Relaxed crystal structures

SnMoF5 (C2/c), relaxed in r2SCAN+U:
{"group": "C2/c", "cell": {"a": 7.388, "b": 7.553, "c": 7.712, "beta": 98.44}, "sites": [["Sn", "4e", 0, 0.5402, 0.25], ["Mo", "4a", 0, 0, 0], ["F", "4e", 0, 0.1028, 0.25], ["F", "8f", 0.0974, 0.2369, 0.6168], ["F", "8f", 0.2702, 0.0703, 0.0103]]}

YMoF6 (R-3), relaxed in r2SCAN+U:
{"group": "R-3", "cell": {"a": 5.802, "c": 14.71}, "sites": [["Y", "3a", 0, 0, 0], ["Mo", "3b", 0, 0, 0.5], ["F", "18f", 0.0094, 0.4328, 0.2479]]}

TlMoF4 (C2/c), relaxed in r2SCAN+U:
{"group": "C2/c", "cell": {"a": 13.751, "b": 5.278, "c": 5.716, "beta": 107.74}, "sites": [["Tl", "4e", 0, 0.2276, 0.25], ["Mo", "4c", 0.25, 0.25, 0], ["F", "8f", 0.1054, 0.3821, 0.9422], ["F", "8f", 0.2053, 0.0658, 0.6614]]}

Tl2MoF5 (C2/c), relaxed in r2SCAN+U:
{"group": "C2/c", "cell": {"a": 13.718, "b": 6.292, "c": 7.952, "beta": 122.54}, "sites": [["Tl", "8f", 0.1633, 0.4958, 0.4853], ["Mo", "4a", 0, 0, 0], ["F", "4e", 0, 0.8892, 0.25], ["F", "8f", 0.0501, 0.2975, 0.1229], ["F", "8f", 0.1669, 0.1078, 0.6249]]}

K2MoF5 (Pnma), relaxed in r2SCAN+U:
{"group": "Pnma", "cell": {"a": 7.74, "b": 5.826, "c": 11.797}, "sites": [["K", "4c", 0.3573, 0.75, 0.9193], ["K", "4c", -0.0007, 0.75, 0.2314], ["Mo", "4c", 0.1747, 0.25, 0.0593], ["F", "4a", 0, 0, 0], ["F", "8d", 0.3387, -0.0004, 0.1097], ["F", "4c", 0.2847, 0.25, 0.8991], ["F", "4c", 0.0454, 0.25, 0.2091]]}

K2MoF5 (P212121), relaxed in r2SCAN+U:
{"group": "P2_12_12_1", "cell": {"a": 5.77, "b": 7.89, "c": 11.704}, "sites": [["K", "4a", 0.0206, 0.2415, 0.2384], ["K", "4a", 0.0022, 0.0961, 0.5817], ["Mo", "4a", 0.0075, 0.084, 0.9412], ["F", "4a", 0.0361, 0.4754, 0.3991], ["F", "4a", 0.0622, 0.2041, 0.7897], ["F", "4a", 0.1911, 0.7992, 0.5104], ["F", "4a", 0.2149, 0.5266, 0.1189], ["F", "4a", 0.2134, 0.8851, 0.9009]]}

Tl2MoF5 (Pnma), relaxed in r2SCAN+U:
{"group": "Pnma", "cell": {"a": 7.756, "b": 5.944, "c": 12.261}, "sites": [["Tl", "4c", 0.353, 0.75, 0.9125], ["Tl", "4c", -0.0147, 0.75, 0.2382], ["Mo", "4c", 0.1679, 0.25, 0.0597], ["F", "4a", 0, 0, 0], ["F", "8d", 0.3337, 0.0064, 0.1113], ["F", "4c", 0.2961, 0.25, 0.9111], ["F", "4c", 0.0316, 0.25, 0.2018]]}
